Relaxed point defects in Cd2Al2O5 (Ima2)

Each is one defect in a periodic cell, named by the atoms that it adds and removes. Nearby atoms may have rearranged, and its site needn't be the most stable one. Unless it was free, the lattice is the bulk crystal's, which may come from another functional.

Cd in place of one O atom (Al20Cd21O49, charge +2), loosely relaxed in r2SCAN:
90
Lattice="-6.9406 2.7023 7.9706 6.9406 2.7023 7.9706 -6.9406 8.1068 -2.6569" pbc="T T T"
O -1.945 2.904 -0.222
Cd -5.347 5.344 0.03
Al -7.219 8.105 -0.036
O -6.683 6.734 1.162
O -0.292 1.458 1.412
O -7.276 9.339 1.364
O -3.354 7.325 2.018
O -1.998 4.998 2.408
O -5.003 5.064 2.536
Al -6.935 5.447 2.62
Al -0.102 5.411 2.613
Cd -5.414 8.242 2.565
Cd -1.618 2.832 2.749
Cd -8.517 8.014 2.817
Al -3.47 5.767 2.917
Cd -1.61 8.362 3.021
O -6.663 6.877 3.82
O 0.182 4.025 3.854
O -0.263 6.693 4.02
O -7.226 9.592 4.03
O -3.438 6.22 4.635
O -10.359 9.997 4.617
O -1.965 3.141 5.131
O 1.888 2.314 5.167
O -4.987 3.1 5.212
O -8.875 7.677 5.195
Al -6.875 8.112 5.234
O -4.985 8.518 5.173
O -1.947 8.553 5.239
Cd -5.433 10.676 5.225
Al -0.045 2.732 5.268
Cd -5.388 5.278 5.294
Cd 1.515 5.586 5.321
Al 0.04 8.147 5.353
Cd -1.594 10.748 5.386
Al -3.452 2.343 5.527
Al 3.417 3.095 5.461
Cd -1.534 5.326 5.455
Al -3.473 7.758 5.546
Al -10.357 8.503 5.588
O 0.253 4.168 6.504
O -6.667 6.637 6.478
O 0.3 9.632 6.545
O -7.19 3.894 6.685
O -0.257 6.915 6.719
O -7.157 9.346 6.695
O 3.418 3.486 7.211
O -3.486 7.302 7.264
O -10.193 8.929 7.387
Cd -11.15 11.253 7.612
Cd -8.341 7.647 7.724
O -8.818 11.282 7.722
Cd -5.443 2.785 7.78
O -4.997 4.979 7.812
O -1.943 5.032 7.827
O 1.962 5.87 7.838
O -2.054 10.358 7.756
Al -6.896 5.31 7.921
Al 0.037 5.447 7.942
Al -6.824 10.913 7.874
Cd -1.505 2.861 8.031
Cd -5.393 8.222 7.975
O -5.045 10.391 7.977
Cd -1.573 8.171 8.104
Al 3.423 4.996 8.16
Al -3.484 5.769 8.17
Al -3.52 11.177 8.206
Al -9.191 9.841 8.625
O 0.357 4.01 9.142
O -6.709 6.836 9.139
O -7.545 9.615 9.271
O -0.249 6.669 9.373
O 3.431 4.572 9.904
O -3.498 6.278 9.885
O -3.465 11.621 9.934
O -1.983 8.548 10.447
O -5.086 8.563 10.438
Cd -5.516 5.406 10.636
Cd 1.542 5.588 10.624
Cd -5.426 10.718 10.639
Cd -1.566 5.373 10.719
Al -3.532 7.81 10.793
O 0.279 4.151 11.828
O -6.677 12.086 11.837
O -0.242 6.907 12.01
O -3.532 7.341 12.528
O -1.979 5.061 13.059
Al 0.006 5.422 13.209
Cd -1.559 8.172 13.327
O -4.975 10.478 13.292

Cd in place of one O atom (Al20Cd21O49, charge +4), loosely relaxed in r2SCAN:
90
Lattice="-6.9406 2.7023 7.9706 6.9406 2.7023 7.9706 -6.9406 8.1068 -2.6569" pbc="T T T"
O -2.272 3.245 -0.34
O -5.022 8.506 -0.191
Al -6.904 8.108 0.045
Cd -5.42 5.287 0.064
O -0.377 1.704 1.227
O -6.69 6.757 1.354
O -7.093 9.428 1.388
O -3.499 7.31 1.94
O -1.887 5.051 2.406
O -4.981 4.995 2.479
Cd -8.489 7.971 2.738
Al -3.452 5.75 2.833
Cd -1.595 8.256 2.752
Cd -1.557 2.85 2.852
Cd -5.396 8.088 2.867
O 0.435 3.977 3.151
Cd 2.01 2.317 3.373
O -0.218 6.644 4.11
O -6.667 6.704 4.124
O -7.286 9.478 4.086
O -3.471 6.169 4.58
O -10.367 10.007 4.61
O -1.91 3.11 5.119
O -1.975 8.475 5.089
O -5.021 3.08 5.224
O -8.867 7.68 5.239
Al -7.011 8.14 5.342
Al 0.013 8.137 5.296
O -5.046 8.44 5.327
Cd -5.422 10.68 5.345
Al -0.093 2.565 5.441
Cd -1.536 5.32 5.431
Cd 1.589 5.619 5.446
O 1.959 2.199 5.506
Al -3.457 2.374 5.545
Cd -5.407 5.258 5.461
Al -3.465 7.693 5.506
Al -10.401 8.478 5.525
Cd -1.605 10.586 5.494
Al 3.488 3.077 5.648
O 0.281 4.105 6.33
O 0.24 9.598 6.559
O -0.232 6.944 6.714
O -7.184 9.364 6.725
O -6.734 6.671 7.111
O -3.391 7.319 7.264
O -10.458 8.907 7.26
O 3.49 3.507 7.364
O -4.67 4.854 7.644
Al -7.651 5.188 7.639
O -1.793 4.998 7.724
O 1.833 5.785 7.848
Cd -5.249 8.49 7.824
O -1.897 10.496 7.849
O -4.976 10.589 7.808
O -8.933 11.225 7.785
Cd -5.425 2.828 7.946
Al -6.956 10.867 7.933
Al 0.003 5.442 7.956
Cd -1.6 2.83 8.143
Al -3.27 5.751 8.091
Cd -8.531 8.068 8.055
Cd -1.509 8.274 8.094
Al 3.329 5.05 8.234
Al -10.437 10.428 8.164
Al -3.43 11.27 8.198
O 0.231 3.986 9.141
Cd -5.789 6.125 9.114
O -7.218 9.578 9.325
O -0.311 6.688 9.354
O -3.505 6.19 9.839
O -3.422 11.648 9.94
O 3.495 4.707 9.964
O -4.996 8.563 10.209
Al 0.051 8.058 10.622
Al -6.977 8.363 10.647
O -1.989 8.509 10.559
Cd -5.368 10.778 10.649
Cd -1.544 5.302 10.711
Cd 1.525 5.53 10.7
Al -3.545 7.743 10.757
O 0.231 4.104 11.846
O -6.724 12.108 11.855
O -0.242 6.808 11.97
O -3.636 7.191 12.489
O -2.033 4.985 13.028
Cd -1.658 8.223 13.017
O -4.977 10.442 13.087
Al -0.038 5.364 13.213
O -0.491 6.604 14.516

Cd in place of one O atom (Al20Cd21O49, charge -2), loosely relaxed in r2SCAN:
90
Lattice="-6.9406 2.7023 7.9706 6.9406 2.7023 7.9706 -6.9406 8.1068 -2.6569" pbc="T T T"
O -4.999 8.343 -0.221
O -1.923 3.11 -0.112
Al -6.921 8.061 -0.012
O -6.839 6.593 1.181
O -0.168 1.517 1.448
O -6.936 9.253 1.45
O -3.43 7.338 1.784
O -5.007 4.984 2.388
O -1.938 4.983 2.413
Al -3.478 5.772 2.613
Cd -1.448 2.802 2.672
Cd -5.277 8.231 2.72
Cd -8.409 8.087 2.786
Cd -1.563 8.224 2.763
Cd 1.767 2.422 2.983
O 0.267 3.929 3.86
O -6.569 6.881 3.855
O -0.379 6.604 4.126
O -7.211 9.595 4.102
O -3.559 6.483 4.18
O -10.397 9.965 4.591
O -1.867 2.807 4.948
O -5.032 2.947 5.079
Cd -1.729 5.124 5.088
Cd -5.288 5.245 5.104
O -1.968 8.618 5.096
O -8.838 7.726 5.204
O -4.974 8.625 5.204
Al -0.006 2.69 5.317
Al -3.462 7.783 5.315
Al -6.854 8.099 5.318
Al -0.096 8.105 5.332
Cd -5.418 10.76 5.332
O 1.955 2.383 5.408
Cd 1.39 5.568 5.437
Al -3.456 2.343 5.5
Cd -8.379 5.538 5.513
Al -10.403 8.42 5.525
Cd -1.517 10.778 5.462
Al 3.489 3.16 5.663
O 0.038 4.173 6.524
O -6.563 6.611 6.498
O 0.186 9.554 6.506
O -7.086 3.913 6.78
O -3.481 6.908 6.793
O -0.36 6.934 6.818
O -7.084 9.289 6.763
Al -3.404 5.152 7.037
O -10.38 8.79 7.267
O 3.498 3.544 7.402
O -8.852 11.093 7.71
O -1.937 10.534 7.812
O 1.905 5.795 7.862
Cd 1.436 7.974 7.944
Cd -5.125 8.277 7.923
O -5.007 10.515 7.915
Cd -5.399 2.759 8
O -4.88 4.945 7.998
Al -6.755 5.419 7.99
Al -0.178 5.434 7.996
Cd -8.362 7.98 8.048
Al -10.383 10.372 8.044
Al -6.931 10.8 7.958
Cd -1.527 2.776 8.093
O -2.042 4.968 8.131
Cd -1.846 8.248 8.142
Al 3.462 5.112 8.244
Al -3.466 11.248 8.223
O 0.264 3.967 9.171
O -6.547 6.927 9.154
Cd -3.606 6.434 9.284
O -7.151 9.609 9.433
O -0.392 6.595 9.493
O 3.451 4.69 9.988
O -3.461 11.542 9.981
Cd 1.42 5.514 10.611
Al -6.861 8.118 10.623
Al -0.064 8.12 10.621
Cd -5.428 10.756 10.632
Cd -1.761 5.234 10.851
O -5.051 8.623 10.917
O -1.898 8.633 10.863
Al -3.466 8.009 11.174
O 0.079 4.156 11.817
O -6.692 12.053 11.833
O -0.208 6.916 12.099
O -3.475 7.457 12.869
O -1.961 5.068 13.243
Al 0.005 5.405 13.281
O -5.042 10.435 13.253

Cd in place of one O atom (Al20Cd21O49, charge +3, atomic moments summing to 0.7 μB), loosely relaxed in r2SCAN:
90
Lattice="-6.9406 2.7023 7.9706 6.9406 2.7023 7.9706 -6.9406 8.1068 -2.6569" pbc="T T T"
O -1.921 2.888 -0.183
Cd -5.349 5.318 0.049
Al -7.225 8.101 -0.019
O -6.679 6.737 1.16
O -7.267 9.328 1.379
O -0.183 1.482 1.47
O -3.403 7.349 2.008
O -2.009 5.05 2.351
O -5.014 5.067 2.563
Al -6.944 5.443 2.623
Al -0.106 5.428 2.61
Cd -5.425 8.25 2.606
Cd -1.627 2.863 2.739
Cd -8.521 8.008 2.841
Al -3.481 5.788 2.912
Cd -1.639 8.356 3.036
O 0.138 4.033 3.845
O -6.686 6.874 3.832
O -0.273 6.689 4.018
O -7.196 9.597 4.035
O -3.429 6.229 4.634
O -10.344 9.993 4.62
O 1.915 2.312 5.052
O -1.966 3.134 5.127
O -4.994 3.088 5.229
O -8.862 7.678 5.232
O -4.981 8.517 5.191
Cd -5.423 10.676 5.241
Al -0.054 2.733 5.258
Cd -5.384 5.273 5.256
Cd 1.522 5.581 5.315
Al -6.872 8.111 5.251
Al 0.049 8.135 5.344
O -1.932 8.552 5.271
Al 3.426 3.101 5.444
Cd -1.598 10.747 5.38
Al -3.448 2.335 5.523
Cd -1.53 5.324 5.455
Al -3.466 7.756 5.564
Al -10.361 8.494 5.587
O 0.274 4.156 6.495
O -6.635 6.618 6.498
O 0.375 9.666 6.551
O -7.191 3.887 6.707
O -0.229 6.924 6.726
O -7.18 9.346 6.716
O 3.408 3.481 7.198
O -3.49 7.292 7.281
O -10.242 8.952 7.38
Cd -11.199 11.231 7.457
Cd -5.447 2.76 7.682
Cd -8.357 7.646 7.737
O -2.04 10.367 7.716
O -8.992 11.323 7.696
O -1.923 5.041 7.814
O -4.965 4.93 7.906
Al -6.869 5.314 7.943
Al 0.037 5.439 7.945
O 1.961 5.848 7.86
Al -6.794 10.892 7.89
Cd -1.497 2.863 8.022
Cd -5.383 8.221 7.981
O -5.025 10.385 7.963
Cd -1.569 8.166 8.095
Al 3.432 4.985 8.163
Al -3.461 5.766 8.184
Al -3.504 11.174 8.203
Al -9.231 9.862 8.624
O 0.315 3.982 9.146
O -6.718 6.859 9.139
O -7.561 9.685 9.256
O -0.241 6.662 9.38
O 3.444 4.573 9.912
O -3.51 6.238 9.919
O -3.457 11.608 9.934
O -1.987 8.543 10.416
O -5.088 8.552 10.438
Cd 1.552 5.589 10.614
Cd -5.421 10.711 10.641
Cd -5.509 5.435 10.66
Cd -1.551 5.37 10.719
Al -3.528 7.803 10.795
O 0.271 4.165 11.799
O -6.699 12.071 11.822
O -0.251 6.916 12.026
O -3.517 7.358 12.533
O -1.969 5.062 13.062
Al -0.02 5.416 13.195
O -4.975 10.475 13.257
Cd -1.559 8.171 13.356

Cd in place of one Al atom (Al19Cd21O50, charge -1), loosely relaxed in r2SCAN:
90
Lattice="-6.9406 2.7023 7.9706 6.9406 2.7023 7.9706 -6.9406 8.1068 -2.6569" pbc="T T T"
O -5.001 8.492 -0.19
O -1.978 3.148 -0.116
Cd -5.418 5.306 0.047
Al -6.972 8.101 -0.025
O -0.364 1.379 1.344
O -6.671 6.761 1.295
O -7.184 9.419 1.32
O -3.47 7.293 1.917
O -4.984 4.996 2.498
O -1.957 4.996 2.498
Cd 1.496 2.566 2.714
Cd -8.471 7.995 2.708
Cd -5.406 8.222 2.687
Cd -1.534 8.222 2.688
Cd -1.549 2.822 2.757
Al -3.47 5.771 2.86
O -7.222 9.484 3.945
O 0.239 4.075 3.961
O -6.667 6.731 3.951
O -0.272 6.728 3.954
O -3.47 6.224 4.599
O -10.41 10.022 4.602
O -5 8.531 5.049
O -1.94 8.531 5.048
O 1.98 2.279 5.124
O -8.893 7.728 5.135
O -4.994 3.112 5.152
O -1.945 3.112 5.15
Al 0.054 2.707 5.293
Al -6.929 8.116 5.266
Al -0.01 8.116 5.266
Cd -5.419 5.293 5.392
Cd -1.52 5.293 5.39
Cd -8.457 5.559 5.362
Cd 1.517 5.56 5.362
Cd -5.377 10.679 5.397
Cd -1.563 10.68 5.398
Al -3.469 2.358 5.523
Al 3.471 3.085 5.524
Al -3.469 7.805 5.452
Al -10.41 8.482 5.505
O -7.407 3.996 6.595
O 0.469 3.998 6.593
O -6.731 6.804 6.603
O -0.208 6.808 6.606
O -7.167 9.441 6.607
O 0.228 9.445 6.604
O -3.469 7.598 7.184
O -10.41 8.91 7.244
O 3.471 3.501 7.281
O -5.292 4.857 7.663
O -1.647 4.856 7.659
O -8.879 11.196 7.78
Al -7.041 5.374 7.943
Al 0.102 5.374 7.942
O 1.979 5.851 7.856
O -4.987 10.383 7.867
O -1.953 10.383 7.864
Al -6.908 10.803 7.946
Cd -5.445 2.761 8.026
Cd -1.494 2.759 8.028
Cd -8.462 8.009 8.019
Cd -5.394 8.183 8.057
Cd -1.545 8.183 8.058
Al 3.471 5.037 8.195
Cd -3.468 5.642 8.213
Al -10.41 10.452 8.151
Al -3.469 11.156 8.198
O 0.365 4.078 9.312
O -6.667 6.728 9.273
O -0.274 6.725 9.275
O -7.209 9.467 9.269
O -6.695 12.125 9.288
O 3.471 4.579 9.932
O -3.47 11.626 9.93
O -3.47 6.142 10.321
O -4.983 8.521 10.522
O -1.957 8.521 10.521
Al -6.944 8.097 10.606
Al 0.004 8.097 10.606
Cd -1.497 5.269 10.687
Cd 1.55 5.524 10.726
Cd -5.41 10.697 10.678
Al -3.47 7.761 10.956
O -0.238 6.78 11.934
O -6.657 12.184 11.914
O -3.47 7.399 12.716
O -1.978 4.981 13.094
O -4.987 10.431 13.108
Al -0.051 5.409 13.264

Al in place of one O atom (Al21Cd20O49, charge +1), loosely relaxed in r2SCAN:
90
Lattice="-6.9406 2.7023 7.9706 6.9406 2.7023 7.9706 -6.9406 8.1068 -2.6569" pbc="T T T"
O -4.994 8.43 -0.213
O -1.88 3.06 -0.079
Al -6.909 8.096 -0.055
O -0.247 1.226 1.207
O -6.732 6.847 1.406
O -3.501 7.268 1.887
O -1.933 4.959 2.349
O -5.01 4.931 2.365
Cd -8.416 7.985 2.51
Cd -1.443 2.784 2.639
Al -0.044 5.348 2.641
Cd -1.59 8.248 2.589
Cd -5.385 8.269 2.641
Al -3.477 5.68 2.694
O -0.138 1.423 3.844
O -0.305 6.821 3.795
O -7.23 9.293 3.828
O 0.148 4.176 4.084
O -6.636 6.559 4.06
O -3.458 6.142 4.386
O -10.433 10.004 4.598
O -9.165 7.468 4.93
O -4.966 8.527 4.986
O -1.957 8.538 5.032
O -4.98 3.051 5.061
O 1.957 2.408 5.227
O -1.975 3.018 5.159
Al -3.461 7.707 5.224
Al -6.785 8.081 5.206
Al -0.131 8.069 5.195
Al -0.033 2.67 5.274
Cd -1.638 5.214 5.339
Cd -1.505 10.693 5.292
Cd -5.261 5.245 5.435
Cd -8.225 5.43 5.431
Cd -5.423 10.716 5.413
Al -3.495 2.256 5.486
Al -10.427 8.515 5.529
Cd 1.354 5.356 5.568
Al 3.478 3.167 5.651
O -0.314 6.649 6.473
O -7.245 9.451 6.457
O -7.031 4.049 6.569
O -6.655 6.867 6.689
O 0.256 9.248 6.652
O 0.134 3.868 6.757
O -3.435 7.075 6.818
O -10.402 8.829 7.246
O 3.462 3.463 7.422
O -4.988 10.422 7.721
O -4.953 4.985 7.834
Cd -1.657 8.204 7.813
O -1.988 4.982 7.915
O 1.909 5.768 7.862
O -1.928 10.408 7.86
Al -6.967 10.793 7.913
O -8.869 11.12 7.878
Cd -1.56 2.81 7.986
Al -6.846 5.375 8.019
Al -0.125 5.394 8.038
Cd -8.391 7.949 7.963
Cd 1.469 7.944 8.037
Cd -5.233 8.183 7.963
Cd -5.409 2.802 8.05
Al -3.473 5.853 8.055
Al -10.416 10.381 8.127
Al -3.471 11.175 8.145
Al 3.482 5.058 8.225
O -6.993 9.289 9.148
O -0.405 6.892 9.169
O 0.206 4.147 9.376
O -6.515 6.588 9.447
O -6.77 12.004 9.355
O -3.508 11.508 9.921
O 3.488 4.645 9.979
Al -3.468 7.581 10.008
Al 0.049 8.046 10.606
Cd -5.507 10.654 10.591
Cd 1.471 5.456 10.69
Cd -5.029 5.315 10.794
Cd -1.96 5.313 10.788
O -2.197 8.534 10.816
O -4.749 8.491 10.854
O -0.292 6.613 11.799
O -6.59 12.198 11.999
Al -3.478 9.04 12.087
O -4.753 10.159 12.91
O -3.439 7.565 13.09
Al 0.025 5.363 13.239
O -1.943 5.066 13.296

Al in place of one O atom (Al21Cd20O49, charge +3), loosely relaxed in r2SCAN:
90
Lattice="-6.9406 2.7023 7.9706 6.9406 2.7023 7.9706 -6.9406 8.1068 -2.6569" pbc="T T T"
O -2.258 3.231 -0.414
O -5.006 8.432 -0.182
Cd -5.363 5.232 -0.024
Al -6.851 7.973 0.111
O -0.214 2.174 1.149
O -6.661 6.582 1.223
O -7.046 9.366 1.405
O -3.487 7.286 1.952
O -4.948 4.964 2.513
O -1.835 5.043 2.455
Cd -8.51 7.952 2.736
Al -3.415 5.726 2.839
Cd -1.597 8.244 2.788
Cd -1.509 2.845 2.855
O 0.603 3.923 2.934
Cd -5.335 8.118 2.875
Cd 2.036 2.236 3.383
O -6.752 6.807 3.832
O -0.239 6.577 4.179
O -7.265 9.521 4.15
O -3.471 6.164 4.583
O -10.41 10.064 4.632
O -1.872 3.095 5.109
O -8.956 7.742 5.066
O -1.984 8.481 5.083
O -5.001 3.111 5.297
Cd -5.418 5.277 5.308
Al -7.036 8.066 5.321
Al 0.003 8.132 5.312
O -5.057 8.388 5.256
Cd 1.585 5.635 5.397
Cd -5.388 10.591 5.421
O 1.949 2.247 5.515
Al -0.066 2.555 5.5
Cd -1.565 5.324 5.469
Al -3.474 7.697 5.511
Al -10.427 8.523 5.541
Cd -1.62 10.595 5.521
Al -3.432 2.39 5.551
Al 3.5 3.085 5.664
O 0.249 4.148 6.333
O -6.904 6.521 6.412
O 0.216 9.677 6.505
O -0.267 6.956 6.773
O -7.221 9.307 6.757
O -3.353 7.33 7.235
O -10.354 8.875 7.293
O 3.482 3.476 7.382
Al -7.573 5.272 7.463
O -1.896 4.984 7.792
O -4.935 10.46 7.822
O -8.93 11.249 7.813
Cd -5.453 2.916 7.917
O -4.913 5.081 7.884
O 1.833 5.745 7.87
O -1.838 10.554 7.856
Al -6.947 10.852 7.948
Al -0.019 5.397 7.953
Cd -5.405 8.316 7.987
Al -3.363 5.812 8.121
Cd -8.43 8.001 8.131
Cd -1.545 8.25 8.111
Cd -1.593 2.795 8.179
Al 3.359 5.04 8.209
Al -10.399 10.39 8.18
Al -3.422 11.245 8.185
O 0.237 3.914 9.115
Al -5.819 6.09 9.21
O -0.298 6.58 9.419
O -7.21 9.697 9.418
O 3.529 4.68 9.939
O -3.732 6.236 9.858
O -3.398 11.691 9.913
O -2.017 8.437 10.47
Cd 1.538 5.516 10.625
Al 0.059 8.04 10.587
Al -6.852 8.385 10.646
O -4.969 8.778 10.629
Cd -5.354 10.884 10.626
Cd -1.586 5.321 10.729
Al -3.594 7.768 10.811
O 0.268 4.177 11.794
O -6.733 12.048 11.815
O -0.226 6.874 12.047
O -3.604 7.191 12.535
O -2.035 4.982 13.012
Cd -1.685 8.293 12.969
Al -0.039 5.366 13.224
O -5.039 10.502 13.282
O -0.47 6.454 14.651

Al in place of one O atom (Al21Cd20O49, charge +5), loosely relaxed in r2SCAN:
90
Lattice="-6.9406 2.7023 7.9706 6.9406 2.7023 7.9706 -6.9406 8.1068 -2.6569" pbc="T T T"
O -4.992 8.82 -0.198
O -1.977 3.177 -0.139
Al -7.037 8.133 0.02
O -0.274 1.591 1.334
O -6.691 6.791 1.272
O -7.148 9.436 1.38
O -3.563 7.351 1.876
O -1.909 5.087 2.402
O 0.515 3.833 2.542
O -5.015 5.036 2.537
Cd -1.575 2.894 2.833
Al -3.471 5.793 2.812
Cd -8.537 7.948 2.755
Cd -5.476 8.173 2.817
Cd -1.585 8.17 2.778
O -6.766 6.734 3.988
O -0.206 6.533 4.076
O -7.269 9.496 4.093
O -3.488 6.209 4.562
O -10.368 10.052 4.587
O -1.877 3.148 5.099
O -1.964 8.447 5.133
Cd -5.456 5.306 5.234
O -8.916 7.69 5.203
O -5.056 8.469 5.218
O -4.996 3.148 5.265
Al -0.011 8.123 5.28
O 1.93 2.341 5.407
Al -0.034 2.56 5.429
Cd 1.571 5.666 5.409
Al -7.006 8.109 5.365
Cd -1.59 10.606 5.44
Cd -5.414 10.652 5.414
Al -3.419 2.4 5.505
Cd -1.602 5.345 5.459
Al -3.506 7.721 5.513
Al -10.434 8.498 5.469
Al 3.398 3.257 5.814
O 0.242 4.153 6.362
O 0.282 9.637 6.531
O -7.322 3.926 6.594
O -0.257 6.917 6.678
O -7.254 9.403 6.728
O -6.669 6.747 6.755
O -10.512 8.895 7.208
O -3.517 7.291 7.264
O 3.474 3.556 7.505
Al -7.203 5.276 7.708
Cd -5.46 2.759 7.757
O -1.983 5.036 7.815
O 1.942 5.832 7.787
O -5.005 10.497 7.818
O -1.956 10.46 7.793
O -9.065 11.308 7.803
Al 0.055 5.437 7.866
Al -6.9 10.841 7.939
Cd 1.469 7.998 8.008
Cd -8.55 8.052 8.032
Cd -1.588 8.244 8.042
Cd -5.39 8.318 7.968
Cd -1.574 2.848 8.105
O -5.127 5.043 8.102
Al -10.533 10.384 8.072
Al -3.509 5.778 8.17
Al -3.471 11.24 8.184
Al 3.449 5.142 8.288
O 0.216 4.02 9.127
O -0.205 6.749 9.248
O -7.222 9.575 9.306
Al -5.659 5.075 9.861
O -3.439 11.67 9.921
O 3.471 4.719 10.013
O -3.689 6.103 9.959
O -4.988 8.63 10.313
Cd -1.344 5.339 10.408
O -2.018 8.435 10.438
Al -0.017 8.11 10.567
Al -6.91 8.283 10.562
Cd -5.368 10.783 10.649
Cd 1.571 5.577 10.759
Al -3.584 7.72 10.799
Cd -3.614 4.635 11.675
O 0.172 4.14 11.817
O -6.797 12.078 11.794
O -0.333 6.792 11.931
O -3.582 7.293 12.577
O -5.032 10.507 13.049
O -2.122 5.028 13.245
Al -0.137 5.38 13.195
Cd -1.607 8.242 13.153

Al in place of one O atom (Al21Cd20O49, charge -1), loosely relaxed in r2SCAN:
90
Lattice="-6.9406 2.7023 7.9706 6.9406 2.7023 7.9706 -6.9406 8.1068 -2.6569" pbc="T T T"
O -5.031 8.274 -0.3
O -1.967 3.105 -0.159
Al -6.928 8.109 -0.044
O -0.266 1.268 1.174
O -6.632 6.892 1.429
O -3.484 7.271 1.896
O -4.802 4.915 2.381
O -1.9 5.003 2.523
Al -0.047 5.418 2.645
Cd -1.504 2.82 2.693
Al -6.394 5.63 2.678
Cd -8.486 7.838 2.655
Cd -1.581 8.267 2.656
Cd -5.32 8.386 2.708
Al -3.382 5.778 2.842
O -0.098 1.454 3.825
O -7.276 9.347 3.809
O -0.329 6.866 3.858
O 0.187 4.197 4.084
O -6.506 6.721 4.061
O -3.478 6.229 4.555
O -10.425 9.973 4.584
O -5.009 3.082 5.092
O -1.996 3.059 5.105
O -8.887 7.661 5.054
O -4.979 8.575 5.102
O -1.97 8.526 5.172
Al -0.03 2.703 5.296
Cd -8.474 5.546 5.349
Al -0.052 8.093 5.26
Al -6.894 8.154 5.253
Cd -1.528 10.696 5.295
Cd -1.591 5.247 5.362
Cd 1.474 5.501 5.426
Al -10.41 8.403 5.442
Cd -5.424 10.749 5.395
Al -3.498 2.295 5.5
O 1.875 2.435 5.46
Cd -5.321 5.3 5.514
Al -3.497 7.767 5.459
Al 3.449 3.136 5.614
O -7.15 4.164 6.46
O -0.282 6.669 6.525
O -7.177 9.533 6.486
O 0.096 3.938 6.725
O -6.695 6.894 6.68
O 0.131 9.296 6.714
O -3.521 7.302 7.176
O -10.389 8.725 7.204
O 3.475 3.532 7.362
O -8.948 10.999 7.713
O -4.992 5.01 7.786
O -2.03 5.038 7.832
O 1.911 5.756 7.805
O -4.995 10.442 7.817
Al -6.968 5.417 7.93
Al -0.069 5.356 7.935
Cd 1.503 7.934 7.872
Cd -1.613 8.262 7.887
Al -7.003 10.844 7.917
Cd -1.578 2.829 7.981
Cd -8.409 7.978 7.968
O -1.918 10.455 7.97
Cd -5.389 2.812 8.06
Cd -5.385 8.241 8.107
Al -10.466 10.246 8.106
Al 3.459 5.069 8.223
Al -3.522 5.858 8.243
Al -3.475 11.189 8.2
O -0.184 6.907 9.121
O -7.209 9.43 9.171
O 0.238 4.16 9.345
O -6.774 6.651 9.329
O -6.781 12.081 9.371
O 3.481 4.635 9.967
O -3.497 11.55 9.953
Al -1.329 6.664 10.416
O -2.173 8.297 10.428
O -5.104 8.498 10.513
Cd -5.372 5.325 10.638
Cd 1.491 5.429 10.724
Cd -5.458 10.682 10.695
Al -3.729 7.489 10.85
Cd -2.747 4.846 10.953
O -0.143 6.905 11.711
O -6.638 12.282 12.039
O -3.514 7.378 12.675
O -5.028 10.394 13.114
Al 0.002 5.381 13.293
O -1.914 5.086 13.4

Al in place of one O atom (Al21Cd20O49, charge -3), loosely relaxed in r2SCAN:
90
Lattice="-6.9406 2.7023 7.9706 6.9406 2.7023 7.9706 -6.9406 8.1068 -2.6569" pbc="T T T"
O -5.059 8.277 -0.164
O -1.945 3.117 -0.089
Al -7.006 8.021 -0.025
O -0.258 1.385 1.308
O -6.773 6.778 1.336
O -7.174 9.435 1.297
O -3.469 7.344 1.904
O -4.986 5.011 2.413
O -1.953 5.01 2.411
Cd -5.401 8.262 2.644
Cd -1.536 8.262 2.645
Cd -1.515 2.843 2.678
Al -6.923 5.445 2.651
Al -3.469 5.774 2.716
Cd 1.441 2.489 2.821
Cd -8.438 8.083 2.758
O -6.543 6.799 3.947
O -0.393 6.794 3.95
O 0.124 4.122 3.99
O -7.239 9.523 3.966
O -3.469 6.233 4.403
O -10.409 9.993 4.615
O -4.964 8.583 5.036
O -1.972 8.582 5.032
O -4.973 3.055 5.105
O -1.965 3.056 5.106
Cd -5.371 5.295 5.239
Cd -1.566 5.295 5.237
O -8.853 7.774 5.213
O 1.944 2.33 5.272
Al -0.006 2.745 5.327
Al -3.468 7.768 5.298
Al -6.843 8.127 5.298
Al -0.094 8.126 5.296
Cd -8.387 5.591 5.388
Cd 1.448 5.592 5.386
Cd -5.398 10.714 5.372
Cd -1.54 10.714 5.373
Al -3.469 2.319 5.53
Al -10.41 8.456 5.549
Al 3.471 3.127 5.568
O -7.31 4.022 6.628
O 0.376 4.025 6.625
O -6.688 6.766 6.58
O -0.247 6.768 6.582
O -7.092 9.441 6.589
O 0.156 9.445 6.582
O -3.468 7.082 6.867
O 3.472 3.494 7.346
O -10.411 8.794 7.299
O -5.043 4.833 7.413
O -1.892 4.832 7.408
Al -3.466 5.521 7.687
O -8.824 10.981 7.803
Al -6.932 5.411 7.897
Al -0.005 5.411 7.896
O 1.949 5.82 7.884
O -4.962 10.345 7.864
O -1.977 10.342 7.862
Al -6.874 10.725 7.946
Cd -8.334 8.009 7.961
Cd 1.393 8.009 7.96
Cd -5.413 2.783 8.1
Cd -1.526 2.783 8.103
Al -10.411 10.371 8.127
Al 3.473 5.057 8.194
Al -3.468 11.157 8.202
Cd -4.968 8.066 8.415
Cd -1.975 8.063 8.429
O -6.692 6.808 9.219
O -0.245 6.803 9.223
O 0.258 4.084 9.276
O -7.108 9.487 9.31
O -6.704 12.143 9.262
O 3.473 4.586 9.948
Al -3.473 6.04 9.906
O -3.467 11.587 9.938
Cd 1.519 5.545 10.645
Al -6.953 8.146 10.62
Cd -5.44 10.785 10.724
Cd -1.438 5.194 10.787
O -5.053 8.677 10.897
O -1.885 8.678 10.9
Al -3.469 7.966 11.189
O -6.641 12.221 11.93
O -0.123 6.828 11.964
O -3.469 7.509 12.94
O -1.942 5.034 13.238
O -5.024 10.475 13.181
Al 0.009 5.446 13.295
